Relaxed structures from a DFT study of Cu(acac)2 adsorbed on Al-terminated θ-CuAl2(001) precovered with 1.6 CH3CH(CH2)CH3 per nm²

They can include metastable forms and reference structures, such as a clean host or a free molecule. Learned potentials proposed many of the starting structures, and made any amorphous part.

A slab (Al80C22Cu31H41O4), relaxed in rev-vdW-DF2 with the first 60 atoms held:
178
Lattice="13.5152 0 0 0 13.5152 0 0 0 25" pbc="T T F"
Al 2.275 0.068 6
Al 5.474 0.428 6
Al 13.447 2.275 6
Al 3.131 2.635 6
Al 7.681 2.771 6
Al 10.88 3.131 6
Al 5.338 4.978 6
Al 8.537 5.338 6
Al 13.087 5.474 6
Al 2.771 5.834 6
Al 10.744 7.681 6
Al 0.428 8.041 6
Al 4.978 8.177 6
Al 8.177 8.537 6
Al 2.635 10.384 6
Al 5.834 10.744 6
Al 10.384 10.88 6
Al 0.068 11.24 6
Al 8.041 13.087 6
Al 11.24 13.447 6
Cu 0 0 7.218
Cu 9.461 1.352 7.218
Cu 5.406 2.703 7.218
Cu 1.352 4.055 7.218
Cu 10.812 5.406 7.218
Cu 6.758 6.758 7.218
Cu 2.703 8.109 7.218
Cu 12.164 9.461 7.218
Cu 8.109 10.812 7.218
Cu 4.055 12.164 7.218
Al 3.987 0.924 8.435
Al 7.186 1.284 8.435
Al 11.736 1.419 8.435
Al 1.419 1.779 8.435
Al 9.393 3.627 8.435
Al 12.591 3.987 8.435
Al 3.627 4.122 8.435
Al 6.826 4.482 8.435
Al 1.284 6.33 8.435
Al 4.482 6.69 8.435
Al 9.033 6.826 8.435
Al 12.232 7.186 8.435
Al 6.69 9.033 8.435
Al 9.889 9.393 8.435
Al 0.924 9.529 8.435
Al 4.122 9.889 8.435
Al 12.096 11.736 8.435
Al 1.779 12.096 8.435
Al 6.33 12.232 8.435
Al 9.529 12.591 8.435
Cu 0 0 9.653
Cu 9.461 1.352 9.653
Cu 5.406 2.703 9.653
Cu 1.352 4.055 9.653
Cu 10.812 5.406 9.653
Cu 6.758 6.758 9.653
Cu 2.703 8.109 9.653
Cu 12.164 9.461 9.653
Cu 8.109 10.812 9.653
Cu 4.055 12.164 9.653
Al 2.25 0.11 10.809
Al 13.423 2.269 10.761
Al 7.668 2.744 10.823
Al 10.918 3.105 10.775
Al 5.31 4.96 10.796
Al 8.516 5.292 10.773
Al 13.102 5.494 10.821
Al 2.796 5.811 10.778
Al 2.578 10.379 10.754
Al 5.812 10.709 10.773
Al 10.405 10.939 10.789
Al 0.057 11.224 10.787
Al 5.513 0.409 10.898
Al 3.147 2.682 10.893
Al 10.713 7.685 10.857
Al 0.442 8.079 10.894
Al 4.957 8.163 10.857
Al 8.199 8.509 10.864
Al 8.042 13.108 10.916
Al 11.252 13.478 10.867
Cu 9.534 1.358 12.113
Cu 1.362 4.046 12.112
Cu 10.821 5.383 12.119
Cu 6.737 6.767 12.15
Cu 2.686 8.099 12.134
Cu 12.206 9.44 12.148
Cu 8.115 10.825 12.09
Cu 3.959 12.181 12.072
Cu 13.488 13.492 12.123
Cu 5.38 2.669 12.197
Al 3.766 0.938 13.023
Al 9.356 3.613 13.039
Al 12.535 3.741 12.985
Al 4.385 6.421 13.009
Al 12.334 7.106 13.041
Al 11.995 11.735 13.033
Al 1.656 11.824 12.994
Al 1.285 1.786 13.106
Al 6.843 4.45 13.064
Al 1.307 6.278 13.084
Al 6.562 9.043 13.113
Al 4.026 9.905 13.071
Al 7.294 1.366 13.205
Al 8.96 6.612 13.167
Al 9.981 9.476 13.161
Al 6.038 11.919 13.25
Al 9.527 12.67 13.264
Al 11.694 1.169 13.52
Al 3.482 3.91 13.553
Al 0.888 9.271 13.575
Cu 7.955 10.674 14.467
O 8.621 12.802 14.806
C 7.492 0.168 14.947
O 9.107 6.991 14.918
O 9.914 9.643 14.986
C 6.189 12.851 15.112
H 5.337 0.031 15.222
H 0.247 1.766 15.424
C 11.682 1.139 15.544
C 3.221 3.625 15.541
H 1.619 6.951 15.511
H 3.419 8.698 15.59
C 0.646 8.889 15.553
H 0.168 12.766 15.597
H 4.987 2.404 15.729
H 2.401 2.894 15.665
H 5.718 4.817 15.653
H 10.641 4.929 15.744
H 13.093 8.63 15.676
H 11.064 2.019 15.807
H 11.154 0.259 15.951
H 8.658 1.66 16.017
H 2.842 4.58 15.959
C 9.831 6.875 15.99
H 0.789 9.852 16.084
C 6.142 11.821 16.146
C 7.76 1.041 16.174
C 13.082 1.274 16.167
C 1.518 7.812 16.216
C 10.304 9.317 16.19
O 6.956 10.852 16.178
C 4.451 3.162 16.336
H 6.911 1.707 16.385
C 10.062 5.49 16.502
C 2.929 8.323 16.505
C 0.177 13.423 16.483
C 5.417 4.322 16.593
H 9.101 4.962 16.616
C 10.349 7.998 16.649
H 11.587 10.972 16.569
H 4.069 11.933 16.659
H 1.222 0 16.822
H 3.572 7.532 16.924
C 10.723 10.47 17.04
H 7.944 0.403 17.059
H 12.729 3.191 17.144
H 6.332 3.987 17.107
H 9.909 11.213 17.068
H 4.934 5.089 17.222
H 2.894 9.155 17.23
C 5.044 11.86 17.172
H 13.401 6.81 17.26
H 13.119 12.924 17.283
C 13.09 2.182 17.4
H 3.405 1.622 17.478
H 10.611 5.478 17.451
C 0.871 7.25 17.486
H 10.816 7.832 17.62
C 4.057 2.492 17.658
H 0.588 2.282 17.823
H 5.064 10.962 17.8
H 5.138 12.764 17.797
H 1.496 6.468 17.949
H 10.989 10.166 18.059
H 12.428 1.774 18.182
H 4.941 2.15 18.221
H 0.721 8.052 18.229
H 3.502 3.199 18.297

A slab (Al80C22Cu31H41O4), relaxed in rev-vdW-DF2 with the first 60 atoms held:
178
Lattice="13.5152 0 0 0 13.5152 0 0 0 25" pbc="T T F"
Al 2.275 0.068 6
Al 5.474 0.428 6
Al 13.447 2.275 6
Al 3.131 2.635 6
Al 7.681 2.771 6
Al 10.88 3.131 6
Al 5.338 4.978 6
Al 8.537 5.338 6
Al 13.087 5.474 6
Al 2.771 5.834 6
Al 10.744 7.681 6
Al 0.428 8.041 6
Al 4.978 8.177 6
Al 8.177 8.537 6
Al 2.635 10.384 6
Al 5.834 10.744 6
Al 10.384 10.88 6
Al 0.068 11.24 6
Al 8.041 13.087 6
Al 11.24 13.447 6
Cu 0 0 7.218
Cu 9.461 1.352 7.218
Cu 5.406 2.703 7.218
Cu 1.352 4.055 7.218
Cu 10.812 5.406 7.218
Cu 6.758 6.758 7.218
Cu 2.703 8.109 7.218
Cu 12.164 9.461 7.218
Cu 8.109 10.812 7.218
Cu 4.055 12.164 7.218
Al 3.987 0.924 8.435
Al 7.186 1.284 8.435
Al 11.736 1.419 8.435
Al 1.419 1.779 8.435
Al 9.393 3.627 8.435
Al 12.591 3.987 8.435
Al 3.627 4.122 8.435
Al 6.826 4.482 8.435
Al 1.284 6.33 8.435
Al 4.482 6.69 8.435
Al 9.033 6.826 8.435
Al 12.232 7.186 8.435
Al 6.69 9.033 8.435
Al 9.889 9.393 8.435
Al 0.924 9.529 8.435
Al 4.122 9.889 8.435
Al 12.096 11.736 8.435
Al 1.779 12.096 8.435
Al 6.33 12.232 8.435
Al 9.529 12.591 8.435
Cu 0 0 9.653
Cu 9.461 1.352 9.653
Cu 5.406 2.703 9.653
Cu 1.352 4.055 9.653
Cu 10.812 5.406 9.653
Cu 6.758 6.758 9.653
Cu 2.703 8.109 9.653
Cu 12.164 9.461 9.653
Cu 8.109 10.812 9.653
Cu 4.055 12.164 9.653
Al 13.383 2.311 10.688
Al 10.874 3.16 10.793
Al 8.542 5.328 10.826
Al 2.813 5.854 10.789
Al 10.718 7.708 10.774
Al 0.415 8.049 10.833
Al 4.988 8.222 10.762
Al 8.184 8.549 10.826
Al 5.817 10.747 10.827
Al 0.117 11.245 10.775
Al 7.979 13.114 10.769
Al 11.231 13.405 10.818
Al 2.285 0.051 10.919
Al 5.42 0.441 10.867
Al 3.107 2.609 10.851
Al 7.672 2.77 10.904
Al 5.373 4.984 10.864
Al 13.078 5.469 10.858
Al 2.673 10.416 10.876
Al 10.363 10.834 10.897
Cu 0.018 0 12.111
Cu 9.474 1.369 12.13
Cu 1.332 4.115 12.119
Cu 10.857 5.419 12.111
Cu 6.796 6.756 12.125
Cu 2.692 8.194 12.13
Cu 12.146 9.491 12.137
Cu 8.12 10.774 12.136
Cu 4.058 12.149 12.145
Cu 5.416 2.692 12.191
Al 11.835 1.685 12.953
Al 1.2 1.913 13.025
Al 9.368 3.712 13.033
Al 3.602 4.401 13.048
Al 1.232 6.421 13.039
Al 9.146 7.052 13.007
Al 6.484 9.09 13.009
Al 0.946 9.81 13.029
Al 6.422 12.347 13.029
Al 9.561 12.599 13.033
Al 4.528 6.881 13.129
Al 12.234 7.232 13.066
Al 12.089 11.783 13.078
Al 6.848 4.569 13.311
Al 4.22 0.786 13.434
Al 7.293 1.317 13.379
Al 9.965 9.61 13.541
Al 3.881 9.973 13.512
Al 1.854 12.302 13.465
Al 12.691 4.271 13.55
O 2.509 1.394 14.145
Cu 4.965 3.025 14.53
C 2.445 0.132 14.978
O 7.444 1.944 15.091
O 6.584 4.672 15.148
C 3.904 13.486 15.401
H 9.937 1.092 15.515
H 1.702 4.039 15.477
H 1.888 8.1 15.465
C 3.903 9.99 15.543
C 9.931 10.078 15.513
C 12.474 4.502 15.551
H 4.395 7.873 15.619
H 11.979 8.217 15.647
H 11.998 10.727 15.593
H 9.367 11.027 15.591
H 4.201 12.45 15.569
H 11.527 5.068 15.654
H 0.454 0.545 15.758
H 4.865 10.489 15.774
H 12.262 3.487 15.946
H 0.333 6.116 15.933
C 8.298 2.369 15.974
H 9.303 9.312 16.014
H 3.105 10.633 15.96
C 1.477 0.35 16.127
O 4.511 2.162 16.229
C 7.343 4.682 16.211
C 3.86 8.627 16.247
C 4.6 0.885 16.263
C 11.271 10.198 16.253
C 9.355 1.4 16.404
C 0.054 5.153 16.406
H 7.517 6.799 16.39
C 2.424 8.141 16.428
C 1.303 4.274 16.478
C 8.21 3.64 16.561
C 11.854 8.821 16.564
H 1.439 12.954 16.745
H 6.246 13.089 16.722
H 8.884 0.486 16.801
H 1.791 1.194 16.763
H 2.39 7.137 16.878
H 1.064 3.316 16.97
C 7.265 5.933 17.027
H 2.112 4.749 17.055
H 1.87 8.831 17.087
H 12.839 8.888 17.052
C 5.59 0.293 17.24
H 10.036 1.822 17.153
H 11.178 8.264 17.234
H 10.786 12.049 17.303
H 8.884 3.832 17.397
H 6.227 6.084 17.363
H 5.642 8.948 17.474
C 11.147 11.034 17.532
C 4.583 8.672 17.598
H 6.193 1.083 17.702
C 13.064 5.462 17.82
H 12.171 6.104 17.793
H 7.93 5.911 17.898
H 12.116 11.126 18.05
H 5.054 13.245 18.021
H 4.537 7.699 18.115
H 10.43 10.569 18.229
H 12.794 4.527 18.341
H 4.114 9.424 18.255
H 0.318 5.973 18.423

A slab (Al80C22Cu31H41O4), relaxed in rev-vdW-DF2 with the first 60 atoms held:
178
Lattice="13.5152 0 0 0 13.5152 0 0 0 25" pbc="T T F"
Al 2.275 0.068 6
Al 5.474 0.428 6
Al 13.447 2.275 6
Al 3.131 2.635 6
Al 7.681 2.771 6
Al 10.88 3.131 6
Al 5.338 4.978 6
Al 8.537 5.338 6
Al 13.087 5.474 6
Al 2.771 5.834 6
Al 10.744 7.681 6
Al 0.428 8.041 6
Al 4.978 8.177 6
Al 8.177 8.537 6
Al 2.635 10.384 6
Al 5.834 10.744 6
Al 10.384 10.88 6
Al 0.068 11.24 6
Al 8.041 13.087 6
Al 11.24 13.447 6
Cu 0 0 7.218
Cu 9.461 1.352 7.218
Cu 5.406 2.703 7.218
Cu 1.352 4.055 7.218
Cu 10.812 5.406 7.218
Cu 6.758 6.758 7.218
Cu 2.703 8.109 7.218
Cu 12.164 9.461 7.218
Cu 8.109 10.812 7.218
Cu 4.055 12.164 7.218
Al 3.987 0.924 8.435
Al 7.186 1.284 8.435
Al 11.736 1.419 8.435
Al 1.419 1.779 8.435
Al 9.393 3.627 8.435
Al 12.591 3.987 8.435
Al 3.627 4.122 8.435
Al 6.826 4.482 8.435
Al 1.284 6.33 8.435
Al 4.482 6.69 8.435
Al 9.033 6.826 8.435
Al 12.232 7.186 8.435
Al 6.69 9.033 8.435
Al 9.889 9.393 8.435
Al 0.924 9.529 8.435
Al 4.122 9.889 8.435
Al 12.096 11.736 8.435
Al 1.779 12.096 8.435
Al 6.33 12.232 8.435
Al 9.529 12.591 8.435
Cu 0 0 9.653
Cu 9.461 1.352 9.653
Cu 5.406 2.703 9.653
Cu 1.352 4.055 9.653
Cu 10.812 5.406 9.653
Cu 6.758 6.758 9.653
Cu 2.703 8.109 9.653
Cu 12.164 9.461 9.653
Cu 8.109 10.812 9.653
Cu 4.055 12.164 9.653
Al 13.424 2.269 10.749
Al 8.51 5.269 10.732
Al 2.252 0.113 10.808
Al 7.668 2.731 10.826
Al 10.918 3.106 10.761
Al 5.309 4.964 10.799
Al 13.109 5.501 10.814
Al 2.795 5.814 10.777
Al 2.582 10.381 10.751
Al 5.814 10.709 10.772
Al 10.411 10.946 10.767
Al 0.061 11.221 10.782
Al 5.517 0.41 10.896
Al 3.151 2.688 10.893
Al 10.707 7.691 10.878
Al 0.444 8.086 10.894
Al 4.957 8.168 10.852
Al 8.202 8.507 10.876
Al 8.046 13.11 10.925
Al 11.258 13.492 10.882
Cu 9.553 1.364 12.128
Cu 1.358 4.05 12.112
Cu 10.838 5.382 12.109
Cu 6.732 6.779 12.149
Cu 2.686 8.109 12.131
Cu 8.127 10.817 12.101
Cu 3.954 12.185 12.065
Cu 13.495 13.496 12.123
Cu 5.386 2.677 12.195
Cu 12.199 9.436 12.155
Al 3.778 0.943 13.018
Al 9.371 3.62 13.035
Al 12.527 3.717 12.969
Al 4.382 6.443 13.008
Al 12.366 7.096 13.029
Al 1.656 11.818 12.992
Al 12.015 11.756 13.024
Al 1.305 1.788 13.082
Al 6.855 4.458 13.056
Al 1.335 6.276 13.095
Al 8.945 6.54 13.122
Al 6.544 9.057 13.115
Al 4.014 9.919 13.079
Al 7.301 1.391 13.218
Al 6.038 11.941 13.228
Al 10.061 9.681 13.281
Al 9.525 12.687 13.271
Al 3.494 3.93 13.54
Al 11.758 1.184 13.609
Al 0.888 9.271 13.577
Cu 7.931 10.697 14.476
O 9.239 7.263 14.742
O 8.597 12.819 14.803
C 7.47 0.185 14.952
O 10.005 9.862 15.102
C 6.165 12.865 15.094
H 5.311 0.045 15.194
H 0.723 0.227 15.479
C 3.271 3.636 15.529
H 1.631 6.969 15.514
C 11.46 0.967 15.611
H 5.735 4.903 15.615
H 10.596 5.082 15.623
H 3.396 8.75 15.629
C 0.627 8.891 15.553
H 5.073 2.47 15.696
H 0.139 2.774 15.737
H 2.485 2.873 15.661
H 13.075 8.622 15.667
H 10.922 0.018 15.775
H 10.715 1.76 15.821
C 9.817 7.041 15.893
H 2.861 4.573 15.956
H 8.588 1.692 16.06
H 0.756 9.856 16.082
C 6.107 11.841 16.134
C 7.716 1.035 16.2
C 1.505 7.824 16.223
O 6.924 10.875 16.18
C 4.523 3.213 16.31
H 8.964 5.12 16.309
C 9.946 5.622 16.337
C 10.275 9.45 16.311
C 0.185 0.044 16.426
H 6.844 1.661 16.433
H 13.286 12.538 16.37
C 2.904 8.356 16.534
C 12.599 1.087 16.641
C 5.461 4.397 16.557
H 4.031 11.971 16.633
C 13.187 2.498 16.698
C 10.272 8.101 16.681
H 12.405 3.247 16.906
H 11.482 11.092 16.933
H 3.555 7.572 16.951
H 7.926 0.379 17.067
H 6.392 4.083 17.058
H 0.926 0.069 17.242
H 4.967 5.15 17.195
H 13.388 6.79 17.235
C 5.002 11.888 17.151
H 10.377 5.541 17.343
H 2.845 9.179 17.267
C 10.593 10.539 17.281
H 9.76 11.261 17.292
H 3.528 1.647 17.462
H 0.445 2.584 17.479
C 0.847 7.243 17.48
H 12.158 0.884 17.639
C 4.16 2.533 17.636
H 10.63 7.861 17.681
H 5.01 10.989 17.779
H 5.101 12.79 17.777
H 1.477 6.468 17.946
H 5.058 2.214 18.192
H 0.674 8.038 18.225
H 3.593 3.226 18.28
H 10.771 10.159 18.293

A slab (Al80C22Cu31H41O4), relaxed in rev-vdW-DF2 with the first 60 atoms held:
178
Lattice="13.5152 0 0 0 13.5152 0 0 0 25" pbc="T T F"
Al 2.275 0.068 6
Al 5.474 0.428 6
Al 13.447 2.275 6
Al 3.131 2.635 6
Al 7.681 2.771 6
Al 10.88 3.131 6
Al 5.338 4.978 6
Al 8.537 5.338 6
Al 13.087 5.474 6
Al 2.771 5.834 6
Al 10.744 7.681 6
Al 0.428 8.041 6
Al 4.978 8.177 6
Al 8.177 8.537 6
Al 2.635 10.384 6
Al 5.834 10.744 6
Al 10.384 10.88 6
Al 0.068 11.24 6
Al 8.041 13.087 6
Al 11.24 13.447 6
Cu 0 0 7.218
Cu 9.461 1.352 7.218
Cu 5.406 2.703 7.218
Cu 1.352 4.055 7.218
Cu 10.812 5.406 7.218
Cu 6.758 6.758 7.218
Cu 2.703 8.109 7.218
Cu 12.164 9.461 7.218
Cu 8.109 10.812 7.218
Cu 4.055 12.164 7.218
Al 3.987 0.924 8.435
Al 7.186 1.284 8.435
Al 11.736 1.419 8.435
Al 1.419 1.779 8.435
Al 9.393 3.627 8.435
Al 12.591 3.987 8.435
Al 3.627 4.122 8.435
Al 6.826 4.482 8.435
Al 1.284 6.33 8.435
Al 4.482 6.69 8.435
Al 9.033 6.826 8.435
Al 12.232 7.186 8.435
Al 6.69 9.033 8.435
Al 9.889 9.393 8.435
Al 0.924 9.529 8.435
Al 4.122 9.889 8.435
Al 12.096 11.736 8.435
Al 1.779 12.096 8.435
Al 6.33 12.232 8.435
Al 9.529 12.591 8.435
Cu 0 0 9.653
Cu 9.461 1.352 9.653
Cu 5.406 2.703 9.653
Cu 1.352 4.055 9.653
Cu 10.812 5.406 9.653
Cu 6.758 6.758 9.653
Cu 2.703 8.109 9.653
Cu 12.164 9.461 9.653
Cu 8.109 10.812 9.653
Cu 4.055 12.164 9.653
Al 13.413 2.264 10.746
Al 8.492 5.248 10.678
Al 2.579 10.397 10.745
Al 2.232 0.078 10.833
Al 3.131 2.611 10.78
Al 7.666 2.732 10.796
Al 10.901 3.115 10.787
Al 13.106 5.515 10.785
Al 2.844 5.814 10.76
Al 10.7 7.689 10.85
Al 4.971 8.216 10.812
Al 5.821 10.747 10.784
Al 10.395 10.92 10.827
Al 0.041 11.217 10.805
Al 5.521 0.425 10.91
Al 5.408 4.951 10.919
Al 0.434 8.111 10.89
Al 8.189 8.513 10.882
Al 8.051 13.12 10.942
Al 11.246 13.487 10.867
Cu 9.556 1.411 12.127
Cu 1.329 4.052 12.078
Cu 10.835 5.36 12.095
Cu 2.664 8.156 12.131
Cu 8.156 10.82 12.122
Cu 3.952 12.221 12.078
Cu 13.495 13.497 12.131
Cu 5.447 2.71 12.188
Cu 6.716 6.794 12.175
Cu 12.136 9.437 12.174
Al 3.78 1.025 13.021
Al 9.136 3.736 12.959
Al 12.527 3.723 12.955
Al 8.971 6.615 12.992
Al 4.389 6.652 13.039
Al 12.372 7.083 12.981
Al 1.659 11.803 12.994
Al 11.966 11.773 13.021
Al 1.293 1.814 13.109
Al 3.582 4.144 13.052
Al 1.333 6.293 13.061
Al 6.52 9.114 13.107
Al 4.003 9.96 13.094
Al 6.061 12.038 13.202
Al 7.34 1.517 13.259
Al 9.507 12.752 13.296
Al 10.003 9.522 13.413
Al 11.758 1.172 13.595
Al 6.587 4.628 13.591
Al 0.83 9.262 13.593
O 9.53 7.749 14.386
Cu 7.898 10.78 14.483
O 8.59 12.913 14.833
C 7.469 0.287 14.962
O 10.036 10.257 15.122
C 6.156 12.965 15.065
H 5.305 0.152 15.152
H 10.819 5.493 15.309
H 7.055 7.274 15.477
H 0.6 13.509 15.48
C 11.468 1.095 15.61
H 0.426 2.579 15.646
C 6.135 4.657 15.574
H 4.732 6.303 15.609
H 2.075 6.822 15.635
C 9.951 7.421 15.636
H 12.908 8.603 15.619
C 0.358 9.139 15.569
H 5.433 3.808 15.697
H 9.099 5.453 15.721
H 10.826 0.221 15.818
H 10.824 1.98 15.787
H 3.212 9.11 15.754
H 0.126 10.198 15.803
C 10.05 5.972 15.945
H 8.56 1.783 16.111
H 7.054 4.354 16.116
C 6.102 11.975 16.14
C 7.682 1.129 16.222
O 6.889 10.986 16.184
C 5.545 5.901 16.257
C 10.196 9.778 16.333
H 6.805 1.763 16.427
C 6.579 7.013 16.436
H 13.034 12.488 16.448
C 0.065 13.446 16.444
H 0.533 6.54 16.484
C 1.495 7.074 16.543
C 12.631 1.119 16.619
C 13.409 2.438 16.604
C 10.241 8.399 16.57
H 12.738 3.303 16.732
C 1.295 8.586 16.655
C 2.64 9.313 16.679
H 6.125 7.931 16.84
H 2.5 10.403 16.751
H 4.088 12.321 16.786
H 10.305 5.812 17
H 7.863 0.474 17.096
H 7.371 6.693 17.135
H 11.163 11.466 17.208
C 5.077 12.119 17.227
H 0.821 13.411 17.246
H 0.649 2.466 17.406
H 2.058 6.679 17.403
C 10.311 10.797 17.412
H 9.408 11.431 17.405
H 4.095 4.813 17.478
H 3.263 8.987 17.528
H 12.184 1.028 17.631
C 4.905 5.548 17.604
H 10.491 8.061 17.576
H 0.809 8.772 17.636
H 5.033 11.218 17.851
H 5.328 12.993 17.852
H 4.487 6.439 18.099
H 5.658 5.107 18.279
H 10.432 10.339 18.401

A slab (Al80C22Cu31H41O4), relaxed in rev-vdW-DF2 with the first 60 atoms held:
178
Lattice="13.5152 0 0 0 13.5152 0 0 0 25" pbc="T T F"
Al 2.275 0.068 6
Al 5.474 0.428 6
Al 13.447 2.275 6
Al 3.131 2.635 6
Al 7.681 2.771 6
Al 10.88 3.131 6
Al 5.338 4.978 6
Al 8.537 5.338 6
Al 13.087 5.474 6
Al 2.771 5.834 6
Al 10.744 7.681 6
Al 0.428 8.041 6
Al 4.978 8.177 6
Al 8.177 8.537 6
Al 2.635 10.384 6
Al 5.834 10.744 6
Al 10.384 10.88 6
Al 0.068 11.24 6
Al 8.041 13.087 6
Al 11.24 13.447 6
Cu 0 0 7.218
Cu 9.461 1.352 7.218
Cu 5.406 2.703 7.218
Cu 1.352 4.055 7.218
Cu 10.812 5.406 7.218
Cu 6.758 6.758 7.218
Cu 2.703 8.109 7.218
Cu 12.164 9.461 7.218
Cu 8.109 10.812 7.218
Cu 4.055 12.164 7.218
Al 3.987 0.924 8.435
Al 7.186 1.284 8.435
Al 11.736 1.419 8.435
Al 1.419 1.779 8.435
Al 9.393 3.627 8.435
Al 12.591 3.987 8.435
Al 3.627 4.122 8.435
Al 6.826 4.482 8.435
Al 1.284 6.33 8.435
Al 4.482 6.69 8.435
Al 9.033 6.826 8.435
Al 12.232 7.186 8.435
Al 6.69 9.033 8.435
Al 9.889 9.393 8.435
Al 0.924 9.529 8.435
Al 4.122 9.889 8.435
Al 12.096 11.736 8.435
Al 1.779 12.096 8.435
Al 6.33 12.232 8.435
Al 9.529 12.591 8.435
Cu 0 0 9.653
Cu 9.461 1.352 9.653
Cu 5.406 2.703 9.653
Cu 1.352 4.055 9.653
Cu 10.812 5.406 9.653
Cu 6.758 6.758 9.653
Cu 2.703 8.109 9.653
Cu 12.164 9.461 9.653
Cu 8.109 10.812 9.653
Cu 4.055 12.164 9.653
Al 13.383 2.311 10.688
Al 10.874 3.16 10.793
Al 8.542 5.328 10.826
Al 2.813 5.854 10.789
Al 10.718 7.708 10.774
Al 0.414 8.048 10.833
Al 4.988 8.221 10.762
Al 8.184 8.549 10.827
Al 5.817 10.747 10.826
Al 0.117 11.245 10.774
Al 7.979 13.113 10.769
Al 11.23 13.404 10.818
Al 2.284 0.051 10.919
Al 5.42 0.441 10.867
Al 3.107 2.609 10.851
Al 7.672 2.769 10.904
Al 5.373 4.984 10.864
Al 13.078 5.468 10.858
Al 2.673 10.416 10.876
Al 10.362 10.833 10.897
Cu 0.017 -0.001 12.111
Cu 9.474 1.368 12.13
Cu 1.333 4.114 12.118
Cu 10.857 5.417 12.111
Cu 6.796 6.756 12.126
Cu 2.692 8.193 12.13
Cu 12.146 9.489 12.137
Cu 8.12 10.773 12.136
Cu 4.058 12.149 12.145
Cu 5.416 2.692 12.191
Al 11.835 1.685 12.951
Al 1.201 1.912 13.025
Al 9.367 3.712 13.032
Al 3.603 4.399 13.048
Al 1.232 6.421 13.039
Al 9.146 7.051 13.006
Al 6.481 9.09 13.009
Al 0.946 9.811 13.028
Al 6.422 12.345 13.029
Al 9.56 12.598 13.034
Al 4.528 6.88 13.129
Al 12.233 7.229 13.066
Al 12.089 11.781 13.079
Al 6.848 4.568 13.311
Al 4.22 0.786 13.435
Al 7.293 1.315 13.378
Al 12.693 4.271 13.549
Al 9.967 9.609 13.541
Al 3.879 9.973 13.512
Al 1.854 12.302 13.466
O 2.509 1.394 14.146
Cu 4.966 3.023 14.531
C 2.445 0.131 14.979
O 7.444 1.941 15.09
O 6.581 4.668 15.148
C 3.904 13.485 15.4
H 9.936 1.091 15.52
H 1.711 4.091 15.478
H 1.864 8.119 15.464
C 3.898 9.987 15.543
C 9.924 10.068 15.516
C 12.47 4.482 15.551
H 4.37 7.865 15.614
H 12.029 8.261 15.621
H 11.971 10.77 15.616
H 9.344 11.008 15.595
H 4.2 12.448 15.568
H 11.51 5.026 15.658
H 0.454 0.544 15.76
H 4.864 10.477 15.777
H 12.281 3.459 15.937
C 8.295 2.366 15.976
H 0.289 6.126 15.952
H 9.307 9.29 16.01
H 3.106 10.635 15.961
C 1.477 0.35 16.128
O 4.514 2.159 16.23
C 7.336 4.677 16.214
C 3.843 8.623 16.245
C 4.602 0.882 16.263
C 11.257 10.208 16.262
C 9.352 1.399 16.408
C 0.033 5.151 16.414
H 7.505 6.795 16.396
C 2.403 8.151 16.426
C 1.302 4.301 16.48
C 11.878 8.841 16.549
C 8.203 3.636 16.566
H 1.441 12.954 16.747
H 6.25 13.089 16.717
H 8.881 0.483 16.803
H 1.791 1.196 16.762
H 2.358 7.146 16.872
H 1.084 3.331 16.956
C 7.252 5.927 17.031
H 12.856 8.929 17.046
H 2.096 4.788 17.068
H 1.857 8.844 17.09
C 5.591 0.288 17.239
H 10.031 1.82 17.159
H 11.213 8.25 17.203
H 10.72 12.023 17.35
H 8.874 3.828 17.404
H 6.212 6.075 17.363
H 5.629 8.924 17.471
C 4.568 8.658 17.595
C 11.107 11.013 17.558
H 6.192 1.077 17.705
C 13.032 5.434 17.831
H 12.125 6.056 17.808
H 7.913 5.906 17.905
H 5.057 13.234 18.017
H 4.512 7.685 18.111
H 12.07 11.118 18.084
H 10.399 10.515 18.242
H 12.782 4.488 18.341
H 4.107 9.413 18.253
H 0.273 5.956 18.441
